Relaxed structures: P-62m TaN(11-20) on P4mm PbTiO3(100)

3 cells of TaN(11-20) on 5 of PbTiO3(100), with [0001] along [02-1]; the film is strained by +3.8% and −1.0% in the plane and −1.0% along its normal. The learned potential PET-MAD placed the film on the substrate, for up to three pairs of terminations. DFT then relaxed up to 6 Å on each side of the interface, with the rest of the substrate held and the rest of the film rigid, and the same atoms of each slab alone.

The interface (45 N, 75 O, 25 Pb, 45 Ta and 25 Ti atoms), relaxed in r2SCAN+rVV10:
215
Lattice="-7.7907 4.1329 0 -3.8953 -8.2659 0 0 0 44.8" pbc="T T F"
O -5.845 -5.685 7.125
Pb -7.781 -4.306 7.137
Pb -3.886 -4.306 7.137
O -9.741 -1.552 7.125
O -5.845 -1.552 7.125
O -1.95 -1.552 7.125
Pb -7.781 -0.173 7.137
Pb -3.886 -0.173 7.137
O -5.845 2.581 7.125
Pb -7.781 3.959 7.137
Ti -5.839 -6.052 8.973
O -7.793 -5.687 9.005
O -3.898 -5.687 9.005
O -9.745 -3.694 8.986
O -5.849 -3.694 8.986
O -1.954 -3.694 8.986
Ti -9.735 -1.919 8.973
Ti -5.839 -1.919 8.973
Ti -1.944 -1.919 8.973
O -7.793 -1.554 9.005
O -3.898 -1.554 9.005
O -5.849 0.439 8.986
O -1.954 0.439 8.986
Ti -5.839 2.214 8.973
O -7.793 2.578 9.005
O -5.847 -5.707 10.977
Pb -7.783 -4.147 11.001
Pb -3.887 -4.147 11.001
O -9.742 -1.575 10.977
O -5.847 -1.575 10.977
O -1.951 -1.575 10.977
Pb -7.783 -0.014 11.001
Pb -3.887 -0.015 11.001
O -5.847 2.558 10.977
Pb -7.783 4.118 11.001
Ti -5.843 -6.035 12.911
O -7.791 -5.723 12.911
O -3.895 -5.723 12.911
O -9.738 -3.69 12.911
O -5.843 -3.69 12.911
O -1.948 -3.69 12.911
Ti -9.738 -1.902 12.911
Ti -5.843 -1.902 12.911
Ti -1.948 -1.902 12.911
O -7.791 -1.59 12.911
O -3.895 -1.59 12.911
O -5.843 0.443 12.911
O -1.948 0.443 12.911
Ti -5.843 2.231 12.911
O -7.791 2.542 12.911
Pb -3.895 -8.25 14.858
O -5.843 -5.723 14.858
Pb -7.791 -4.117 14.858
Pb -3.895 -4.117 14.858
O -9.738 -1.59 14.858
O -5.843 -1.59 14.858
O -1.948 -1.59 14.858
Pb -7.791 0.016 14.858
Pb -3.895 0.016 14.858
O -5.843 2.542 14.858
Ti -5.843 -6.035 16.806
O -7.791 -5.723 16.806
O -3.895 -5.723 16.806
O -9.738 -3.69 16.806
O -5.843 -3.69 16.806
O -1.948 -3.69 16.806
Ti -9.738 -1.902 16.806
Ti -5.843 -1.902 16.806
Ti -1.948 -1.902 16.806
O -7.791 -1.59 16.806
O -3.895 -1.59 16.806
O -5.843 0.443 16.806
O -1.948 0.443 16.806
Ti -5.843 2.231 16.806
O -7.791 2.542 16.806
Pb -3.895 -8.25 18.754
O -5.843 -5.723 18.754
Pb -7.791 -4.117 18.754
Pb -3.895 -4.117 18.754
O -9.738 -1.59 18.754
O -5.843 -1.59 18.754
O -1.948 -1.59 18.754
Pb -7.791 0.016 18.754
Pb -3.895 0.016 18.754
O -5.843 2.542 18.754
O -7.793 -5.712 20.65
O -5.833 -3.696 20.579
O -7.77 -1.628 20.643
O -3.922 -1.579 20.634
Ti -5.867 -5.911 20.687
O -9.725 -3.724 20.681
Ti -9.705 -1.947 20.745
Ti -5.844 -1.931 20.679
Ti -1.969 -1.91 20.679
O -5.84 0.439 20.703
Ti -5.85 2.213 20.701
O -3.864 -5.736 20.777
O -1.934 -3.692 20.774
O -1.961 0.552 20.806
O -7.806 2.536 20.754
Pb -3.979 -8.064 22.53
O -2.174 -1.499 22.546
O -5.949 -5.431 22.623
Pb -3.877 0.178 22.62
Pb -7.915 -4.059 22.747
Pb -3.743 -4.063 22.706
O -5.848 -1.853 22.732
O -9.536 -1.833 22.717
Pb -7.933 -0.024 22.718
O -5.624 2.43 22.666
O -7.86 2.43 24.005
O -3.808 -5.828 24.248
O -1.91 0.639 24.193
O -1.91 -3.553 24.325
Ti -5.705 -5.878 24.44
Ti -1.993 -1.783 24.41
O -6.171 0.187 24.534
Ti -6.176 2.075 24.487
Ti -5.725 -1.829 24.588
O -3.858 -1.422 24.743
Ti -9.864 -2.291 24.836
O -7.583 -5.564 24.938
O -9.807 -4.194 24.929
O -7.746 -2.255 25.043
O -5.372 -3.658 25.066
N -1.671 -0.848 26.284
N -4.408 0.665 26.434
N -6.905 2.06 26.414
N -3.23 -6.729 26.53
N -5.582 -5.643 26.663
N -5.628 -1.692 26.717
N -2.993 -3.15 26.822
Ta -7.519 -5.939 26.896
N -8.202 -0.258 26.877
Ta -10.213 -4.455 27.013
Ta -7.612 -2.249 27.046
Ta -4.931 -3.719 27.087
Ta -4.942 -7.492 27.222
Ta -3.614 -1.058 27.162
Ta -10.079 -0.911 27.306
Ta -6.197 0.32 27.277
N -8.285 -4.119 27.384
Ta -8.776 1.691 27.353
N -6.275 -3.396 28.742
N -3.817 -4.795 28.771
N -8.961 -1.995 28.784
N -2.237 -1.508 28.851
N -4.808 -0.162 28.853
N -7.374 1.256 28.898
N -4.917 -7.277 29.24
N -7.478 -5.918 29.176
N -10.127 -4.494 29.185
Ta -8.151 -3.815 29.668
Ta -5.576 -5.177 29.815
Ta -3.007 -3.156 29.774
Ta -10.765 -2.438 29.832
Ta -5.571 -1.785 29.777
Ta -8.172 -0.385 29.788
Ta -2.977 0.301 29.791
Ta -5.535 1.706 29.812
Ta -8.145 3.074 29.811
N -4.162 -5.632 31.364
N -6.759 -4.255 31.364
N -9.356 -2.877 31.364
N -1.779 -0.623 31.365
N -4.376 0.754 31.365
N -6.972 2.132 31.365
N -2.97 -3.129 31.814
N -5.567 -1.751 31.814
N -8.164 -0.374 31.814
Ta -4.918 -7.26 32.353
Ta -7.515 -5.883 32.353
Ta -10.112 -4.505 32.353
Ta -4.918 -3.817 32.365
Ta -7.515 -2.439 32.365
Ta -10.112 -1.062 32.365
Ta -3.622 -1.063 32.366
Ta -6.219 0.315 32.366
Ta -8.816 1.692 32.366
N -3.712 -4.714 33.962
N -6.309 -3.337 33.962
N -8.906 -1.959 33.962
N -2.225 -1.538 33.965
N -4.822 -0.16 33.965
N -7.418 1.218 33.965
N -4.915 -7.257 34.343
N -7.512 -5.88 34.343
N -10.109 -4.502 34.343
Ta -5.573 -5.203 34.911
Ta -8.17 -3.826 34.911
Ta -10.767 -2.448 34.911
Ta -2.961 0.331 34.908
Ta -5.558 1.708 34.908
Ta -8.155 3.086 34.908
Ta -2.969 -3.126 35.056
Ta -5.566 -1.749 35.056
Ta -8.163 -0.371 35.056
N -4.25 -5.777 36.513
N -6.847 -4.399 36.513
N -9.444 -3.022 36.513
N -1.681 -0.455 36.511
N -4.278 0.923 36.511
N -6.875 2.3 36.511
Ta -4.918 -3.744 37.235
Ta -7.515 -2.367 37.235
Ta -10.112 -0.989 37.235
Ta -3.607 -1.092 37.262
Ta -6.204 0.285 37.262
Ta -8.801 1.663 37.262
N -2.962 -3.104 37.474
N -5.559 -1.727 37.474
N -8.156 -0.349 37.474
Ta -4.91 -7.25 37.66
Ta -7.507 -5.872 37.66
Ta -10.104 -4.495 37.66

The strained slab of P-62m TaN(11-20) alone (45 N and 45 Ta atoms), relaxed in r2SCAN+rVV10:
90
Lattice="-7.7907 4.1329 0 -3.8953 -8.2659 0 0 0 25.6" pbc="T T F"
N -1.7 -0.539 7.123
N -4.297 0.838 7.122
N -6.894 2.216 7.123
N -5.546 -5.346 7.258
N -8.143 -3.969 7.26
N -10.74 -2.591 7.26
N -2.926 -3.072 7.512
N -5.523 -1.694 7.512
N -8.12 -0.316 7.512
Ta -4.849 -7.211 7.888
Ta -7.445 -5.834 7.888
Ta -10.042 -4.456 7.888
Ta -3.548 -0.915 7.974
Ta -6.145 0.462 7.974
Ta -8.742 1.84 7.974
Ta -4.847 -3.638 8.051
Ta -7.444 -2.26 8.052
Ta -10.041 -0.883 8.052
N -3.714 -4.69 9.56
N -6.311 -3.312 9.56
N -8.908 -1.935 9.56
N -2.172 -1.417 9.595
N -4.769 -0.039 9.595
N -7.366 1.338 9.595
N -4.849 -7.17 9.953
N -7.446 -5.793 9.953
N -10.043 -4.415 9.953
Ta -2.933 -3.043 10.545
Ta -5.53 -1.665 10.545
Ta -8.127 -0.288 10.545
Ta -5.517 -5.076 10.605
Ta -8.114 -3.698 10.605
Ta -10.711 -2.321 10.605
Ta -2.912 0.41 10.551
Ta -5.509 1.788 10.551
Ta -8.106 3.165 10.551
N -4.113 -5.536 12.141
N -6.71 -4.158 12.141
N -9.307 -2.78 12.141
N -1.729 -0.527 12.142
N -4.326 0.851 12.142
N -6.923 2.229 12.142
N -2.921 -3.033 12.592
N -5.518 -1.655 12.592
N -8.115 -0.277 12.592
Ta -4.869 -7.164 13.13
Ta -7.466 -5.786 13.13
Ta -10.063 -4.408 13.13
Ta -4.868 -3.72 13.143
Ta -7.465 -2.343 13.143
Ta -10.062 -0.965 13.143
Ta -3.573 -0.966 13.144
Ta -6.17 0.411 13.144
Ta -8.767 1.789 13.144
N -3.663 -4.618 14.74
N -6.26 -3.24 14.74
N -8.857 -1.862 14.74
N -2.175 -1.441 14.743
N -4.772 -0.064 14.743
N -7.369 1.314 14.743
N -4.865 -7.161 15.121
N -7.462 -5.783 15.121
N -10.059 -4.405 15.121
Ta -5.524 -5.107 15.689
Ta -8.12 -3.729 15.689
Ta -10.717 -2.351 15.689
Ta -2.911 0.427 15.686
Ta -5.508 1.805 15.686
Ta -8.105 3.183 15.686
Ta -2.92 -3.03 15.834
Ta -5.517 -1.652 15.834
Ta -8.114 -0.274 15.834
N -4.201 -5.681 17.291
N -6.798 -4.303 17.291
N -9.395 -2.925 17.291
N -1.631 -0.358 17.289
N -4.228 1.019 17.289
N -6.825 2.397 17.289
Ta -4.869 -3.648 18.012
Ta -7.466 -2.27 18.012
Ta -3.558 -0.996 18.039
Ta -10.062 -0.892 18.012
Ta -6.155 0.382 18.039
Ta -8.752 1.76 18.039
N -2.913 -3.008 18.252
N -5.51 -1.63 18.252
N -8.107 -0.252 18.252
Ta -4.861 -7.153 18.438
Ta -7.458 -5.776 18.438
Ta -10.055 -4.398 18.438

The interface (45 N, 75 O, 25 Pb, 45 Ta and 25 Ti atoms), relaxed in r2SCAN+rVV10:
215
Lattice="-7.7907 4.1329 0 -3.8953 -8.2659 0 0 0 44.8" pbc="T T F"
O -7.788 -5.756 6.649
O -3.892 -5.756 6.649
O -7.788 -1.623 6.649
O -3.892 -1.623 6.649
O -7.788 2.51 6.649
Ti -5.845 -6.03 6.838
O -9.738 -3.665 6.759
O -5.842 -3.665 6.759
O -1.947 -3.665 6.759
Ti -9.741 -1.897 6.838
Ti -5.845 -1.897 6.838
Ti -1.95 -1.897 6.838
O -5.842 0.468 6.759
O -1.947 0.468 6.759
Ti -5.845 2.236 6.838
Pb -3.896 -8.19 8.502
Pb -7.791 -4.057 8.502
Pb -3.896 -4.057 8.502
Pb -7.791 0.076 8.502
Pb -3.896 0.076 8.502
O -5.843 -5.753 8.647
O -9.738 -1.62 8.647
O -5.843 -1.62 8.647
O -1.948 -1.62 8.647
O -5.843 2.512 8.647
Ti -5.849 -6.039 10.633
O -7.79 -5.717 10.61
O -3.894 -5.717 10.61
O -9.74 -3.671 10.613
O -5.845 -3.671 10.613
O -1.949 -3.671 10.613
Ti -9.745 -1.906 10.633
Ti -5.849 -1.906 10.633
Ti -1.954 -1.906 10.633
O -7.79 -1.584 10.61
O -3.894 -1.584 10.61
O -5.844 0.461 10.613
O -1.949 0.462 10.613
Ti -5.849 2.227 10.633
O -7.79 2.549 10.61
Pb -3.895 -8.25 12.546
O -5.843 -5.723 12.546
Pb -7.791 -4.117 12.546
Pb -3.895 -4.117 12.546
O -9.738 -1.59 12.546
O -5.843 -1.59 12.546
O -1.948 -1.59 12.546
Pb -7.791 0.016 12.546
Pb -3.895 0.016 12.546
O -5.843 2.542 12.546
Ti -5.843 -6.035 14.494
O -7.791 -5.723 14.494
O -3.895 -5.723 14.494
O -9.738 -3.69 14.494
O -5.843 -3.69 14.494
O -1.948 -3.69 14.494
Ti -9.738 -1.902 14.494
Ti -5.843 -1.902 14.494
Ti -1.948 -1.902 14.494
O -7.791 -1.59 14.494
O -3.895 -1.59 14.494
O -5.843 0.443 14.494
O -1.948 0.443 14.494
Ti -5.843 2.231 14.494
O -7.791 2.542 14.494
Pb -3.895 -8.25 16.442
O -5.843 -5.723 16.442
Pb -7.791 -4.117 16.442
Pb -3.895 -4.117 16.442
O -9.738 -1.59 16.442
O -5.843 -1.59 16.442
O -1.948 -1.59 16.442
Pb -7.791 0.016 16.442
Pb -3.895 0.016 16.442
O -5.843 2.542 16.442
Ti -5.843 -6.035 18.39
O -7.791 -5.723 18.39
O -3.895 -5.723 18.39
O -9.738 -3.69 18.39
O -5.843 -3.69 18.39
O -1.948 -3.69 18.39
Ti -9.738 -1.902 18.39
Ti -5.843 -1.902 18.39
Ti -1.948 -1.902 18.39
O -7.791 -1.59 18.39
O -3.895 -1.59 18.39
O -5.843 0.443 18.39
O -1.948 0.443 18.39
Ti -5.843 2.231 18.39
O -7.791 2.542 18.39
O -5.858 -5.723 20.319
Pb -7.778 -4.143 20.322
Pb -3.907 -4.145 20.308
O -9.733 -1.595 20.315
O -5.856 -1.571 20.311
O -1.923 -1.569 20.311
Pb -7.801 -0.013 20.317
Pb -3.893 0.001 20.309
O -5.847 2.555 20.324
Pb -7.782 4.123 20.326
O -3.911 -5.721 22.235
O -1.95 -3.721 22.245
O -3.888 -1.59 22.236
Ti -5.826 -6.055 22.337
O -7.783 -5.688 22.279
O -9.743 -3.711 22.313
O -5.855 -3.684 22.283
Ti -9.77 -1.931 22.311
Ti -5.84 -1.896 22.309
Ti -1.956 -1.94 22.299
O -7.8 -1.562 22.303
O -5.805 0.44 22.276
O -1.959 0.425 22.338
Ti -5.823 2.219 22.32
O -7.781 2.555 22.315
Pb -3.889 -4.185 24.121
O -5.805 -1.514 24.148
Pb -3.867 -0.111 24.141
O -5.857 -5.647 24.183
Pb -7.772 -4.271 24.17
O -1.968 -1.675 24.156
O -9.796 -1.526 24.154
Pb -7.837 -0.207 24.196
O -5.797 2.556 24.197
Pb -7.795 3.826 24.258
N -3.636 -3.868 26.934
N -4.78 0.745 26.939
N -7.404 2.156 26.934
N -6.235 -2.501 26.965
N -8.798 -1.091 26.966
N -2.205 -0.595 26.962
N -4.846 -6.373 27.331
N -7.461 -4.995 27.298
N -10.049 -3.612 27.308
Ta -5.53 2.54 27.739
Ta -2.894 -5.649 27.767
Ta -5.507 -4.277 27.782
Ta -8.095 -2.893 27.78
Ta -2.905 -2.233 27.789
Ta -5.513 -0.87 27.794
Ta -0.329 -0.19 27.784
Ta -8.102 0.535 27.815
Ta -2.915 1.185 27.779
N -4.102 -4.736 29.417
N -6.707 -3.369 29.424
N -9.301 -1.984 29.422
N -1.717 0.272 29.425
N -4.319 1.646 29.409
N -6.906 3.02 29.413
N -2.912 -2.233 29.844
N -5.507 -0.861 29.849
N -8.105 0.521 29.862
Ta -4.859 -6.365 30.372
Ta -7.458 -4.996 30.375
Ta -2.262 -4.304 30.398
Ta -10.051 -3.616 30.372
Ta -4.858 -2.928 30.399
Ta -7.455 -1.552 30.402
Ta -0.965 -1.543 30.398
Ta -3.562 -0.165 30.399
Ta -6.157 1.214 30.393
N -3.667 -3.862 31.971
N -6.264 -2.485 31.971
N -8.861 -1.107 31.971
N -2.155 -0.606 31.97
N -4.752 0.772 31.97
N -7.349 2.149 31.97
N -4.859 -6.368 32.42
N -7.456 -4.991 32.42
N -10.053 -3.613 32.42
Ta -2.914 -5.68 32.972
Ta -5.511 -4.302 32.972
Ta -8.107 -2.925 32.972
Ta -2.911 -2.234 32.959
Ta -5.508 -0.856 32.959
Ta -0.314 -0.168 32.971
Ta -8.105 0.521 32.959
Ta -2.911 1.21 32.971
Ta -5.508 2.587 32.971
N -4.113 -4.777 34.571
N -6.71 -3.4 34.571
N -9.307 -2.022 34.571
N -1.705 0.312 34.569
N -4.302 1.69 34.569
N -6.899 3.067 34.569
N -2.908 -2.231 34.949
N -5.505 -0.853 34.949
N -8.102 0.525 34.949
Ta -2.252 -4.286 35.514
Ta -4.849 -2.909 35.514
Ta -0.969 -1.554 35.517
Ta -7.446 -1.531 35.514
Ta -3.566 -0.177 35.517
Ta -6.163 1.201 35.517
Ta -4.858 -6.366 35.662
Ta -7.455 -4.988 35.662
Ta -10.051 -3.61 35.662
N -3.569 -3.694 37.117
N -6.166 -2.317 37.117
N -8.763 -0.939 37.117
N -2.243 -0.75 37.119
N -4.84 0.627 37.119
N -7.437 2.005 37.119
Ta -0.314 -0.095 37.841
Ta -2.911 1.282 37.841
Ta -5.508 2.66 37.841
Ta -2.899 -5.709 37.868
Ta -5.496 -4.332 37.868
Ta -8.093 -2.954 37.868
N -4.851 -6.344 38.081
N -7.447 -4.966 38.081
N -10.044 -3.588 38.081
Ta -2.903 -2.223 38.266
Ta -5.5 -0.846 38.266
Ta -8.097 0.532 38.266
